Relaxed point defects in Sr2ZrO4 (Pbam)

Each is one defect in a periodic cell, named by the atoms that it adds and removes. Nearby atoms may have rearranged, and its site needn't be the most stable one. Unless it was free, the lattice is the bulk crystal's, which may come from another functional.

One O vacancy (O47Sr24Zr12, charge +2), loosely relaxed in r2SCAN:
83
Lattice="6.0523 0 10.1419 -6.0523 0 10.1419 6.0523 -10.2508 0" pbc="T T T"
O 5.324 -8.387 1.649
O 0.863 -1.796 1.639
Zr 3.043 -5.135 1.701
Zr -0.215 -0.086 1.93
O 7.273 -9.784 3.387
Sr 3.407 -8.363 3.396
O 4.328 -5.623 3.379
O 1.736 -4.654 3.373
Sr 2.627 -1.829 3.388
O -1.421 -0.494 3.433
O 5.238 -8.352 5.078
O 2.217 -7.037 5.078
Zr 3.028 -5.131 5.068
O 3.838 -3.235 5.066
O 0.771 -1.9 5.056
Zr 6.07 -10.232 5.196
Sr 5.662 -3.325 6.746
O 7.357 -9.789 6.765
Sr 3.419 -8.414 6.768
Sr 0.408 -6.996 6.759
Sr 6.447 -6.946 6.76
O 4.324 -5.596 6.762
O 1.739 -4.651 6.77
Sr -0.405 -3.304 6.76
Sr 2.573 -1.918 6.754
O -1.309 -0.45 6.789
O 5.292 -8.317 8.442
Zr 3.038 -5.116 8.441
O -2.198 -3.231 8.436
Zr 6.051 -10.241 8.48
O 2.222 -7.042 8.479
O 8.303 -7.037 8.451
O 3.866 -3.214 8.453
O 0.79 -1.896 8.467
O 7.356 -9.792 10.137
Sr 9.513 -8.413 10.137
Sr 3.575 -8.239 10.139
Sr 0.387 -6.853 10.139
Sr 6.527 -6.921 10.139
O -1.72 -5.592 10.138
O 4.328 -5.635 10.137
O 1.75 -4.634 10.139
O 7.807 -4.617 10.139
Sr -0.361 -3.304 10.139
Sr 5.678 -3.247 10.137
Sr -3.345 -1.966 10.139
Sr 2.64 -1.837 10.138
O 4.869 -0.453 10.138
O -1.351 -0.395 10.139
Zr 6.048 -10.241 11.802
O 5.292 -8.316 11.835
O 2.222 -7.042 11.798
O 8.303 -7.038 11.824
Zr 3.038 -5.116 11.835
O -2.198 -3.232 11.843
O 3.866 -3.214 11.824
O 0.79 -1.895 11.81
O 7.357 -9.789 13.511
Sr 3.418 -8.415 13.507
Sr 0.409 -6.996 13.518
Sr 6.448 -6.945 13.516
O 4.324 -5.596 13.514
O 1.74 -4.651 13.508
Sr -0.404 -3.304 13.516
Sr 5.662 -3.326 13.532
Sr 2.575 -1.917 13.522
O -1.308 -0.449 13.488
Zr 6.073 -10.23 15.087
O 5.237 -8.351 15.197
O 2.217 -7.039 15.199
Zr 3.027 -5.132 15.209
O 3.837 -3.236 15.21
O 0.77 -1.9 15.22
O -1.423 -0.494 16.844
O 7.273 -9.785 16.885
Sr 3.408 -8.364 16.882
O 4.328 -5.623 16.897
O 1.736 -4.654 16.906
Sr 2.627 -1.83 16.889
Zr -0.219 -0.086 18.349
O 5.326 -8.385 18.628
Zr 3.043 -5.135 18.576
O 0.864 -1.794 18.638

One O vacancy (O47Sr24Zr12, charge +1, atomic moments summing to 0.3 μB), loosely relaxed in r2SCAN:
83
Lattice="6.0523 0 10.1419 -6.0523 0 10.1419 6.0523 -10.2508 0" pbc="T T T"
O 5.279 -8.365 1.679
Zr 3.036 -5.127 1.693
O 0.822 -1.867 1.676
Zr -0.121 -0.053 1.847
O 7.304 -9.785 3.412
Sr 3.415 -8.377 3.393
O 4.327 -5.608 3.378
O 1.732 -4.658 3.375
Sr 2.623 -1.835 3.379
O -1.358 -0.478 3.392
O 5.236 -8.352 5.083
O 2.216 -7.033 5.075
Zr 3.026 -5.128 5.069
O 3.833 -3.226 5.063
O 0.782 -1.906 5.066
Zr 6.071 -10.238 5.157
Sr 5.66 -3.312 6.746
O 7.36 -9.788 6.757
Sr 3.412 -8.419 6.777
Sr 0.403 -6.983 6.755
Sr 6.443 -6.954 6.762
O 4.327 -5.587 6.759
O 1.735 -4.644 6.762
Sr -0.407 -3.293 6.764
Sr 2.601 -1.888 6.753
O -1.301 -0.461 6.785
O 5.274 -8.335 8.45
O 8.288 -7.032 8.448
Zr 3.032 -5.115 8.446
O -2.212 -3.221 8.446
O 2.221 -7.022 8.458
O 3.852 -3.21 8.451
O 0.806 -1.902 8.458
Zr 0.004 0 8.474
O 7.37 -9.789 10.138
Sr 9.507 -8.401 10.139
Sr 3.5 -8.315 10.138
Sr 0.396 -6.92 10.139
Sr 6.494 -6.941 10.138
O -1.721 -5.597 10.138
O 4.326 -5.615 10.137
O 1.739 -4.641 10.139
O 7.794 -4.64 10.139
Sr -0.378 -3.292 10.139
Sr 5.671 -3.264 10.139
Sr -3.39 -1.891 10.139
Sr 2.642 -1.838 10.139
O -1.291 -0.451 10.139
O 4.85 -0.452 10.138
O 5.274 -8.334 11.827
O 2.221 -7.021 11.818
O 8.288 -7.031 11.828
Zr 3.033 -5.114 11.83
O -2.212 -3.221 11.832
O 3.852 -3.209 11.826
O 0.806 -1.902 11.819
Zr 0.002 0.001 11.805
O 7.359 -9.788 13.519
Sr 3.412 -8.42 13.5
Sr 0.403 -6.983 13.521
Sr 6.444 -6.954 13.515
O 4.327 -5.587 13.516
O 1.736 -4.644 13.516
Sr -0.406 -3.293 13.513
Sr 5.66 -3.312 13.531
Sr 2.6 -1.888 13.524
O -1.303 -0.46 13.493
Zr 6.072 -10.237 15.121
O 5.236 -8.352 15.193
O 2.216 -7.033 15.201
Zr 3.027 -5.128 15.208
O 3.833 -3.226 15.214
O 0.782 -1.906 15.211
O 7.304 -9.785 16.862
Sr 3.415 -8.377 16.883
O 4.327 -5.609 16.898
O 1.732 -4.658 16.903
Sr 2.623 -1.835 16.898
O -1.357 -0.478 16.886
Zr -0.121 -0.052 18.432
O 5.279 -8.365 18.598
Zr 3.036 -5.127 18.584
O 0.823 -1.867 18.601

One Zr vacancy (O48Sr24Zr11, charge -4), loosely relaxed in r2SCAN:
83
Lattice="6.0523 0 10.1419 -6.0523 0 10.1419 6.0523 -10.2508 0" pbc="T T T"
O 5.113 -8.011 1.688
Zr 3.024 -5.121 1.687
O 0.94 -2.231 1.689
Sr 3.508 -8.503 3.366
O 4.337 -5.524 3.417
O 1.712 -4.721 3.418
Sr 2.545 -1.75 3.366
O 7.614 -9.759 3.915
O -1.557 -0.49 3.909
Zr 6.048 -10.247 5.07
O 5.27 -8.29 5.142
O 2.263 -7.046 5.07
Zr 3.025 -5.122 5.053
O 3.789 -3.199 5.072
O 0.785 -1.951 5.145
Sr 0.417 -6.966 6.736
Sr 5.635 -3.274 6.74
Sr 3.418 -8.467 6.773
Sr 6.471 -6.967 6.78
O 4.345 -5.568 6.767
O 1.706 -4.677 6.769
Sr -0.418 -3.277 6.779
Sr 2.637 -1.779 6.781
O 7.368 -9.782 6.937
O -1.319 -0.463 6.941
O 2.25 -7.014 8.414
O 8.315 -7.047 8.446
Zr 3.025 -5.124 8.44
O -2.265 -3.198 8.446
O 3.801 -3.235 8.415
Zr 6.052 -10.247 8.473
O 5.264 -8.311 8.478
O 0.786 -1.933 8.479
O 1.556 -9.757 9.605
O 4.488 -0.488 9.605
Sr 3.452 -8.382 10.129
Sr 6.498 -6.969 10.143
O 4.331 -5.58 10.145
O -1.715 -5.523 10.098
O 1.721 -4.664 10.147
O 7.765 -4.721 10.101
Sr -0.447 -3.277 10.142
Sr 2.602 -1.861 10.128
O 7.355 -9.783 10.192
Sr 9.561 -8.501 10.15
Sr 0.391 -7.047 10.152
Sr 5.661 -3.192 10.151
Sr -3.511 -1.748 10.152
O -1.307 -0.461 10.192
Zr 6.05 -10.246 11.828
O 5.275 -8.315 11.829
O 2.248 -7.036 11.83
O 8.261 -7.011 11.83
Zr 3.026 -5.123 11.829
O -2.208 -3.234 11.828
O 3.802 -3.211 11.83
O 0.774 -1.926 11.829
O 7.355 -9.784 13.465
Sr 3.454 -8.382 13.53
Sr 0.391 -7.047 13.508
Sr 6.497 -6.968 13.515
O 4.33 -5.58 13.513
O 1.721 -4.664 13.514
Sr -0.447 -3.276 13.515
Sr 5.66 -3.193 13.508
Sr 2.601 -1.86 13.53
O -1.305 -0.461 13.466
Zr 6.051 -10.248 15.185
O 5.265 -8.311 15.18
O 2.252 -7.014 15.244
Zr 3.025 -5.123 15.219
O 3.8 -3.233 15.244
O 0.786 -1.933 15.179
O 7.366 -9.782 16.724
O -1.318 -0.463 16.718
Sr 3.42 -8.467 16.885
O 4.345 -5.568 16.89
O 1.705 -4.676 16.891
Sr 2.633 -1.779 16.88
O 5.271 -8.29 18.516
O 0.784 -1.951 18.516
Zr 3.023 -5.123 18.604
Zr -0.007 0.001 18.591

One interstitial O atom (O49Sr24Zr12, charge -2), loosely relaxed in r2SCAN:
85
Lattice="6.0523 0 10.1419 -6.0523 0 10.1419 6.0523 -10.2508 0" pbc="T T T"
Zr 6.069 -10.212 1.687
O 5.246 -8.309 1.688
Zr 3.034 -5.113 1.688
O 0.772 -1.886 1.688
Sr 2.657 -1.743 3.332
O 7.25 -9.685 3.405
Sr 3.44 -8.39 3.385
O 4.332 -5.59 3.388
O 1.728 -4.675 3.374
O -1.328 -0.455 3.351
Zr 6.019 -10.249 5.046
O 0.802 -1.901 5.028
O 5.234 -8.313 5.081
O 2.232 -7.02 5.095
Zr 3.028 -5.116 5.065
O 3.844 -3.236 5.08
O 7.396 -9.778 6.641
Sr 6.461 -6.956 6.75
Sr -0.384 -3.265 6.731
Sr 2.661 -1.83 6.707
O -1.298 -0.467 6.684
Sr 3.44 -8.419 6.776
Sr 0.409 -6.955 6.77
O 4.338 -5.579 6.775
O 1.732 -4.656 6.76
Sr 5.667 -3.266 6.787
Zr 6.182 -10.235 8.404
O 5.262 -8.351 8.432
O 8.283 -7.022 8.425
O -2.208 -3.237 8.438
O 0.886 -1.941 8.36
O 2.229 -7.014 8.457
Zr 3.039 -5.114 8.457
O 3.833 -3.207 8.465
O 7.464 -9.761 9.909
O -1.151 -0.677 9.851
O 1.198 -9.685 10.112
Sr 9.49 -8.394 10.134
Sr 0.409 -6.977 10.138
Sr 6.474 -7.025 10.132
O -1.72 -5.59 10.129
O 4.347 -5.584 10.148
O 1.732 -4.662 10.147
O 7.78 -4.674 10.145
Sr -0.386 -3.266 10.089
Sr 2.586 -1.789 10.149
Sr 3.404 -8.479 10.165
Sr 5.655 -3.268 10.154
Sr -3.396 -1.743 10.186
O 4.72 -0.456 10.169
O 5.374 -8.386 11.831
O 2.242 -7.027 11.83
O 8.298 -7.021 11.83
Zr 3.038 -5.116 11.83
O -2.181 -3.226 11.831
O 3.81 -3.205 11.831
O 0.709 -1.86 11.832
Zr -0.536 -0.17 11.827
O -2.593 -0.081 11.829
Sr 3.406 -8.481 13.496
Sr 0.411 -6.976 13.523
Sr 6.475 -7.025 13.53
O 4.347 -5.583 13.512
O 1.732 -4.662 13.515
Sr 5.656 -3.267 13.506
Sr 2.588 -1.786 13.513
Sr -0.386 -3.266 13.572
O 7.476 -9.76 13.76
O -1.151 -0.672 13.807
O 5.264 -8.351 15.229
O 2.229 -7.015 15.203
Zr 3.039 -5.116 15.204
O 3.833 -3.209 15.196
Zr 6.184 -10.237 15.254
O 0.886 -1.943 15.301
Sr 3.44 -8.418 16.884
O 4.338 -5.58 16.885
O 1.732 -4.658 16.903
O 7.395 -9.779 17.021
Sr 2.661 -1.83 16.953
O -1.299 -0.466 16.977
Zr 6.017 -10.248 18.615
O 5.233 -8.312 18.58
Zr 3.028 -5.118 18.596
O 0.802 -1.9 18.632

One interstitial O atom (O49Sr24Zr12, charge -1, atomic moments summing to 0.9 μB), loosely relaxed in r2SCAN:
85
Lattice="6.0523 0 10.1419 -6.0523 0 10.1419 6.0523 -10.2508 0" pbc="T T T"
Zr 6.06 -10.231 1.689
O 5.233 -8.334 1.689
Zr 3.039 -5.134 1.688
O 0.777 -1.901 1.688
O 7.296 -9.733 3.38
Sr 3.412 -8.421 3.381
O 4.334 -5.6 3.391
O 1.733 -4.667 3.376
Sr 2.636 -1.832 3.351
O -1.323 -0.462 3.376
Zr 6.033 -10.248 5.05
O 0.806 -1.9 5.048
O 5.244 -8.327 5.067
O 2.232 -7.035 5.083
Zr 3.036 -5.127 5.069
O 3.839 -3.234 5.078
O 7.393 -9.769 6.702
Sr 6.467 -6.954 6.745
Sr -0.387 -3.261 6.747
Sr 2.656 -1.825 6.725
O -1.283 -0.455 6.713
Sr 3.452 -8.4 6.777
Sr 0.413 -6.956 6.774
O 4.334 -5.587 6.769
O 1.727 -4.664 6.76
Sr 5.665 -3.262 6.771
Zr 6.143 -10.218 8.414
O 5.276 -8.326 8.434
O 8.285 -7.037 8.435
O -2.214 -3.235 8.441
O 0.855 -1.909 8.402
O 2.236 -7.02 8.462
Zr 3.037 -5.115 8.455
O 3.829 -3.205 8.455
O -1.257 -0.55 9.891
O 7.339 -9.79 10.103
O 1.244 -9.734 10.138
Sr 9.464 -8.42 10.139
Sr 0.408 -6.984 10.141
Sr 6.465 -6.976 10.135
O -1.718 -5.599 10.126
O 4.339 -5.571 10.144
O 1.728 -4.656 10.144
O 7.785 -4.667 10.144
Sr -0.398 -3.277 10.106
Sr 5.648 -3.272 10.145
O 4.73 -0.461 10.144
Sr 3.431 -8.446 10.156
Sr -3.415 -1.83 10.169
Sr 2.596 -1.819 10.152
O 5.34 -8.308 11.83
O 2.239 -7.029 11.83
O 8.296 -7.035 11.83
Zr 3.035 -5.119 11.83
O -2.186 -3.254 11.83
O 3.815 -3.206 11.831
O 0.73 -1.893 11.831
O -2.368 -0.184 11.834
Zr -0.24 -0.065 11.829
Sr 3.431 -8.446 13.504
Sr 0.408 -6.983 13.521
Sr 6.464 -6.977 13.525
O 4.339 -5.57 13.516
O 1.728 -4.655 13.518
Sr 5.648 -3.271 13.516
Sr 2.596 -1.818 13.51
O 7.338 -9.79 13.557
Sr -0.398 -3.277 13.555
O -1.258 -0.552 13.77
Zr 6.143 -10.217 15.246
O 5.276 -8.325 15.225
O 2.236 -7.021 15.198
Zr 3.036 -5.116 15.206
O 3.829 -3.206 15.207
O 0.854 -1.909 15.259
Sr 3.453 -8.4 16.884
O 4.335 -5.586 16.89
O 1.727 -4.662 16.902
Sr 2.656 -1.824 16.935
O -1.283 -0.455 16.949
O 7.393 -9.769 16.956
Zr 6.033 -10.248 18.611
O 5.244 -8.327 18.594
Zr 3.034 -5.128 18.592
O 0.807 -1.9 18.613

One interstitial Sr atom (O48Sr25Zr12, charge +2), loosely relaxed in r2SCAN:
85
Lattice="6.0523 0 10.1419 -6.0523 0 10.1419 6.0523 -10.2508 0" pbc="T T T"
O 5.261 -8.351 1.688
Zr 3.09 -5.154 1.688
O 0.888 -1.859 1.687
Zr -0.155 -0.047 1.69
O 7.407 -9.772 3.375
Sr 3.455 -8.411 3.387
O 4.352 -5.603 3.361
O 1.763 -4.637 3.4
O -1.298 -0.471 3.366
Sr 2.523 -2.18 3.543
Zr 6.125 -10.216 5.082
O 5.267 -8.342 5.062
O 2.249 -7.048 5.065
Zr 3.091 -5.18 5.104
O 3.884 -3.271 5.119
O 0.755 -1.914 5.1
O 7.372 -9.794 6.738
Sr 3.439 -8.426 6.742
Sr 0.407 -6.952 6.748
O 1.752 -4.639 6.735
Sr 6.458 -6.951 6.768
O 4.332 -5.608 6.78
Sr -0.371 -3.297 6.754
Sr 5.681 -3.298 6.764
Sr 2.652 -1.811 6.776
O -1.283 -0.442 6.774
O 5.321 -8.328 8.427
O 2.195 -6.97 8.399
Zr 2.991 -5.064 8.416
O -2.167 -3.272 8.398
O 3.838 -3.197 8.45
Zr -0.038 -0.022 8.43
O 8.303 -7.048 8.453
O 0.824 -1.894 8.451
Sr 3.539 -8.067 9.98
Sr -3.53 -2.186 9.974
O 1.354 -9.773 10.141
O 7.392 -9.764 10.15
Sr 9.508 -8.412 10.133
Sr 0.412 -6.974 10.144
Sr 6.519 -6.936 10.134
O 4.314 -5.605 10.124
O 1.729 -4.629 10.149
O 7.815 -4.638 10.12
Sr 5.612 -3.31 10.138
Sr -0.387 -3.244 10.146
Sr 2.638 -1.828 10.128
O -1.299 -0.494 10.134
O -1.7 -5.603 10.155
O 4.755 -0.47 10.153
Zr 6.261 -10.189 11.83
O 5.181 -8.399 11.829
O 2.269 -7.038 11.83
O 8.286 -7.029 11.83
Zr 2.987 -5.082 11.831
O -2.252 -3.188 11.83
O 3.846 -3.209 11.83
O 0.837 -1.883 11.83
Sr -2.978 -0.027 11.828
O 7.392 -9.765 13.509
Sr 0.412 -6.974 13.515
Sr 6.518 -6.935 13.526
O 4.315 -5.605 13.534
O 1.728 -4.629 13.513
Sr 5.613 -3.308 13.521
Sr -0.387 -3.245 13.514
Sr 2.638 -1.83 13.532
O -1.299 -0.49 13.525
Sr 3.538 -8.072 13.679
O 5.32 -8.326 15.232
Zr 2.994 -5.063 15.242
O 3.839 -3.196 15.211
O 0.823 -1.893 15.209
Zr -0.041 -0.02 15.233
O 2.196 -6.969 15.26
O 7.374 -9.794 16.92
Sr 3.439 -8.428 16.917
O 4.332 -5.61 16.879
O 1.753 -4.641 16.925
Sr 2.652 -1.812 16.884
O -1.285 -0.443 16.886
Zr 6.127 -10.216 18.576
O 5.267 -8.343 18.597
Zr 3.091 -5.179 18.557
O 0.755 -1.914 18.56

One interstitial Zr atom (O48Sr24Zr13, charge +4), loosely relaxed in r2SCAN:
85
Lattice="6.0523 0 10.1419 -6.0523 0 10.1419 6.0523 -10.2508 0" pbc="T T T"
O 5.447 -8.343 1.554
Zr 3.069 -5.147 1.721
O 0.813 -1.969 1.707
Zr -0.083 -0.204 1.846
O 7.326 -9.831 3.356
Sr 3.442 -8.41 3.374
O 4.309 -5.61 3.414
O 1.722 -4.705 3.448
Sr 2.655 -1.86 3.415
O -1.338 -0.477 3.385
O 0.819 -1.899 5.048
Zr 6.125 -10.229 5.125
O 5.256 -8.367 5.063
O 2.303 -7.109 5.068
Zr 2.993 -5.156 5.074
O 3.832 -3.277 5.119
Sr 0.544 -7.31 6.608
Sr 6.466 -6.978 6.738
Sr -0.425 -3.119 6.685
O 7.408 -9.782 6.752
Sr 3.511 -8.481 6.779
O 4.3 -5.676 6.834
Sr 5.667 -3.361 6.751
Sr 2.642 -1.874 6.77
O -1.242 -0.486 6.776
O 1.668 -4.774 6.87
O 5.326 -8.344 8.431
Zr 6.164 -10.241 8.463
O 8.276 -7.026 8.463
Zr 3.138 -5.137 8.468
O -2.146 -3.28 8.481
O 3.873 -3.27 8.459
O 0.834 -1.909 8.459
O 2.001 -7.056 8.726
Sr -0.036 -5.437 8.69
Sr 3.739 -8.426 10.15
O 1.736 -4.526 10.148
O 7.419 -9.778 10.155
O 1.447 -9.743 10.211
Sr 9.499 -8.328 10.157
Sr 6.515 -6.932 10.17
O 4.296 -5.663 10.163
O -1.776 -5.649 10.204
O 7.749 -4.653 10.151
Sr 5.656 -3.329 10.172
Sr 2.668 -1.861 10.155
Sr -3.412 -1.845 10.169
O -1.209 -0.481 10.17
O 4.827 -0.487 10.154
Zr 0.793 -7.908 10.277
Sr -0.442 -2.974 10.287
O 2.083 -7.113 11.675
Zr 2.958 -5.078 11.815
Zr 6.163 -10.217 11.859
O 5.317 -8.339 11.875
O 8.292 -7.044 11.859
O 3.842 -3.266 11.852
O -2.25 -3.218 11.877
O 0.877 -1.866 11.905
Sr 3.409 -8.446 13.498
Sr 6.452 -6.964 13.529
Sr 0.381 -6.925 13.536
O 4.282 -5.659 13.497
O 1.727 -4.71 13.519
Sr 5.668 -3.389 13.545
O -1.264 -0.493 13.515
O 7.379 -9.787 13.588
Sr -0.393 -3.314 13.554
Sr 2.64 -1.885 13.576
Zr -0.01 -0.056 15.131
O 5.207 -8.414 15.191
O 2.236 -7.074 15.207
Zr 3.079 -5.192 15.185
O 3.828 -3.275 15.219
O 0.791 -1.934 15.26
O 7.312 -9.779 16.946
Sr 3.439 -8.349 16.929
O 1.72 -4.676 16.907
Sr 2.64 -1.847 16.907
O 4.356 -5.67 16.972
O -1.342 -0.451 16.978
Zr -0.077 -0.157 18.508
Zr 2.856 -5.074 18.591
O 0.828 -1.928 18.613
O 5.501 -8.245 18.832

One interstitial Zr atom (O48Sr24Zr13, charge +3, atomic moments summing to 0.7 μB), loosely relaxed in r2SCAN:
85
Lattice="6.0523 0 10.1419 -6.0523 0 10.1419 6.0523 -10.2508 0" pbc="T T T"
O 5.355 -8.336 1.621
Zr 3.05 -5.137 1.727
O 0.816 -1.956 1.708
Zr -0.081 -0.182 1.838
O 7.332 -9.83 3.361
Sr 3.434 -8.418 3.385
O 4.306 -5.602 3.403
Sr 2.649 -1.855 3.415
O -1.321 -0.497 3.389
O 1.714 -4.695 3.453
Zr 6.119 -10.238 5.133
O 5.26 -8.369 5.068
O 2.299 -7.099 5.066
Zr 2.991 -5.148 5.084
O 3.83 -3.267 5.114
O 0.819 -1.907 5.067
Sr 0.544 -7.295 6.625
Sr 5.674 -3.363 6.749
Sr -0.41 -3.185 6.711
O 7.408 -9.778 6.757
Sr 3.499 -8.473 6.79
Sr 6.482 -6.986 6.75
O 4.325 -5.669 6.812
Sr 2.659 -1.861 6.778
O -1.244 -0.483 6.777
O 1.69 -4.776 6.851
O 5.33 -8.345 8.438
Zr 6.154 -10.245 8.466
O 8.279 -7.024 8.465
Zr 3.158 -5.17 8.466
O -2.179 -3.251 8.471
O 3.879 -3.272 8.452
O 0.836 -1.909 8.454
O 2.091 -7.06 8.682
Sr 0.021 -5.497 8.765
O 1.477 -9.786 9.975
Sr 3.686 -8.438 10.125
O 7.73 -4.651 10.147
O 1.775 -4.489 10.148
O 7.411 -9.782 10.156
Sr 9.484 -8.346 10.155
Sr 6.5 -6.936 10.171
O 4.311 -5.654 10.175
O -1.826 -5.612 10.194
Sr 5.652 -3.321 10.165
Sr 2.661 -1.876 10.151
Sr -3.427 -1.828 10.151
O -1.213 -0.493 10.161
O 4.834 -0.499 10.166
Sr -0.465 -2.976 10.262
Zr 0.737 -7.898 10.372
O 2.088 -7.11 11.718
Zr 2.961 -5.078 11.821
Zr 6.148 -10.22 11.866
O 5.301 -8.342 11.867
O 8.283 -7.039 11.862
O 3.842 -3.26 11.863
O -2.259 -3.21 11.874
O 0.862 -1.877 11.895
Sr 3.413 -8.447 13.507
Sr 6.449 -6.963 13.53
O 4.288 -5.652 13.506
O 1.731 -4.703 13.521
Sr 5.666 -3.374 13.55
Sr -0.4 -3.313 13.547
O -1.271 -0.496 13.513
O 7.373 -9.79 13.572
Sr 0.376 -6.909 13.566
Sr 2.63 -1.882 13.569
O 5.217 -8.403 15.188
O 2.246 -7.074 15.213
Zr 3.093 -5.193 15.212
O 3.835 -3.268 15.221
O 0.792 -1.94 15.244
Zr -0.019 -0.057 15.16
O 7.327 -9.781 16.894
Sr 3.464 -8.361 16.941
O 1.731 -4.682 16.9
Sr 2.646 -1.846 16.9
O 4.366 -5.67 16.964
O -1.315 -0.443 16.958
Zr -0.014 -0.123 18.535
Zr 2.869 -5.068 18.609
O 0.814 -1.953 18.591
O 5.46 -8.267 18.821

O in place of one Sr atom (O49Sr23Zr12, charge -2), loosely relaxed in r2SCAN:
84
Lattice="6.0523 0 10.1419 -6.0523 0 10.1419 6.0523 -10.2508 0" pbc="T T T"
O 0.844 -2.006 1.711
Zr 0.026 -0.079 1.666
O 5.201 -8.545 1.828
Zr 2.949 -5.071 1.853
O 7.394 -9.851 3.373
Sr 3.389 -8.456 3.399
O 1.689 -4.656 3.449
Sr 2.631 -1.827 3.41
O -1.266 -0.589 3.427
O 4.288 -5.573 3.466
O 5.249 -8.363 5.021
O 2.183 -7.026 5.142
O 3.801 -3.218 5.072
O 0.815 -1.924 5.103
Zr 0.004 -0.012 5.052
Zr 3.034 -5.146 5.168
Sr 6.433 -6.986 6.677
O 4.372 -5.557 6.737
Sr 5.638 -3.262 6.725
O 7.353 -9.806 6.754
Sr 3.432 -8.433 6.752
O 1.747 -4.613 6.831
Sr -0.412 -3.291 6.766
Sr 2.617 -1.869 6.788
O -1.294 -0.481 6.754
Sr 0.367 -6.933 7.052
O 5.255 -8.358 8.428
O 2.369 -7.012 8.394
O 8.278 -7.002 8.395
O -2.231 -3.205 8.421
O 3.898 -3.202 8.448
Zr 3.049 -5.116 8.501
O 0.792 -1.925 8.471
Zr -0.006 -0.007 8.473
O -1.267 -5.739 9.39
O 1.345 -9.945 10.139
O 7.33 -9.758 10.14
Sr 3.283 -8.351 10.14
Sr 9.889 -8.004 10.14
Sr 6.523 -7.097 10.139
O 4.411 -5.598 10.144
O 7.952 -4.703 10.139
O 1.913 -4.479 10.139
Sr -0.346 -3.463 10.141
Sr 5.705 -3.337 10.14
Sr -3.377 -1.878 10.141
Sr 2.65 -1.824 10.14
O 4.826 -0.565 10.14
O -1.309 -0.459 10.14
O -1.265 -5.736 10.905
Zr 3.055 -5.116 11.773
O 3.898 -3.2 11.833
O 0.792 -1.925 11.809
Zr -0.006 -0.008 11.806
O 5.253 -8.358 11.851
O 2.37 -7.011 11.889
O 8.277 -7 11.884
O -2.232 -3.199 11.86
Sr 0.363 -6.925 13.223
O 7.354 -9.806 13.524
Sr 3.431 -8.436 13.53
O 4.373 -5.559 13.541
O 1.745 -4.612 13.456
Sr -0.412 -3.288 13.513
Sr 2.615 -1.873 13.492
O -1.294 -0.483 13.529
Sr 6.435 -6.987 13.601
Sr 5.637 -3.262 13.555
O 2.184 -7.027 15.138
Zr 3.028 -5.143 15.104
O 3.802 -3.22 15.21
O 0.815 -1.924 15.179
Zr 0.004 -0.012 15.227
O 5.25 -8.362 15.257
O 4.289 -5.577 16.816
O 1.689 -4.657 16.834
O 7.394 -9.849 16.905
Sr 3.39 -8.457 16.88
Sr 2.633 -1.828 16.87
O -1.264 -0.591 16.854
Zr 2.952 -5.076 18.421
O 5.2 -8.546 18.451
O 0.845 -2.006 18.569
Zr 0.025 -0.079 18.612

O in place of one Sr atom (O49Sr23Zr12, charge -4), loosely relaxed in r2SCAN:
84
Lattice="6.0523 0 10.1419 -6.0523 0 10.1419 6.0523 -10.2508 0" pbc="T T T"
Zr 2.882 -5.126 1.733
Zr 0.017 -0.03 1.681
O 5.164 -8.496 1.816
O 0.812 -1.939 1.752
O 7.38 -9.822 3.378
Sr 3.39 -8.443 3.443
Sr 2.625 -1.857 3.412
O 4.327 -5.591 3.464
O 1.683 -4.659 3.55
O -1.282 -0.544 3.455
O 5.26 -8.356 5.07
Zr 3.071 -5.141 5.116
O 3.865 -3.199 5.073
O 0.834 -1.9 5.097
Zr 0.008 -0.002 5.075
O 2.224 -7.036 5.158
Sr 6.498 -6.94 6.749
O 7.357 -9.804 6.779
Sr 3.449 -8.43 6.773
O 4.417 -5.563 6.764
O 1.866 -4.535 6.769
Sr -0.359 -3.297 6.807
Sr 5.682 -3.316 6.764
Sr 2.641 -1.883 6.783
O -1.296 -0.491 6.778
Sr 0.388 -6.909 7.042
O -0.514 -5.145 8.34
O 2.395 -7.01 8.391
O 8.36 -7.003 8.431
O 3.89 -3.182 8.441
O 5.279 -8.35 8.45
Zr 3.027 -5.096 8.477
O -2.358 -3.233 8.472
O 0.788 -1.917 8.489
Zr -0.002 -0.005 8.49
Sr 3.304 -8.335 10.137
O 4.381 -5.601 10.134
O 1.332 -9.917 10.153
O 7.36 -9.778 10.153
Sr 9.662 -8.23 10.185
Sr 6.511 -6.979 10.158
O 1.945 -4.443 10.154
Sr -0.354 -3.621 10.157
Sr 5.635 -3.268 10.17
Sr -3.413 -1.906 10.168
Sr 2.607 -1.868 10.155
O 4.78 -0.518 10.164
O -1.323 -0.427 10.155
O -1.97 -5.719 10.36
O 7.549 -4.668 10.486
Zr 3.062 -5.135 11.788
O 0.794 -1.907 11.828
Zr -0.011 -0.004 11.823
O 5.261 -8.347 11.856
O 2.334 -7.026 11.865
O -2.243 -3.239 11.869
O 3.872 -3.186 11.873
O 8.211 -7.086 11.973
Sr 0.359 -6.944 13.274
O 1.691 -4.629 13.399
O 7.365 -9.836 13.546
Sr 3.429 -8.42 13.51
O 4.341 -5.575 13.478
Sr -0.425 -3.293 13.5
Sr 2.622 -1.874 13.518
O -1.301 -0.496 13.517
Sr 6.42 -6.949 13.648
Sr 5.646 -3.303 13.563
O 2.078 -7.065 15.063
Zr 2.932 -5.156 15.144
O 5.252 -8.415 15.213
O 3.825 -3.253 15.22
O 0.815 -1.949 15.193
Zr 0.01 -0.03 15.239
O 4.17 -5.942 16.544
Sr 3.406 -8.42 16.835
O 1.75 -4.662 16.787
O 7.386 -9.856 16.919
Sr 2.62 -1.918 16.91
O -1.271 -0.556 16.869
O 5.154 -8.492 18.505
Zr 3.517 -5.279 18.485
O 0.799 -1.952 18.594
Zr 0.008 -0.03 18.623
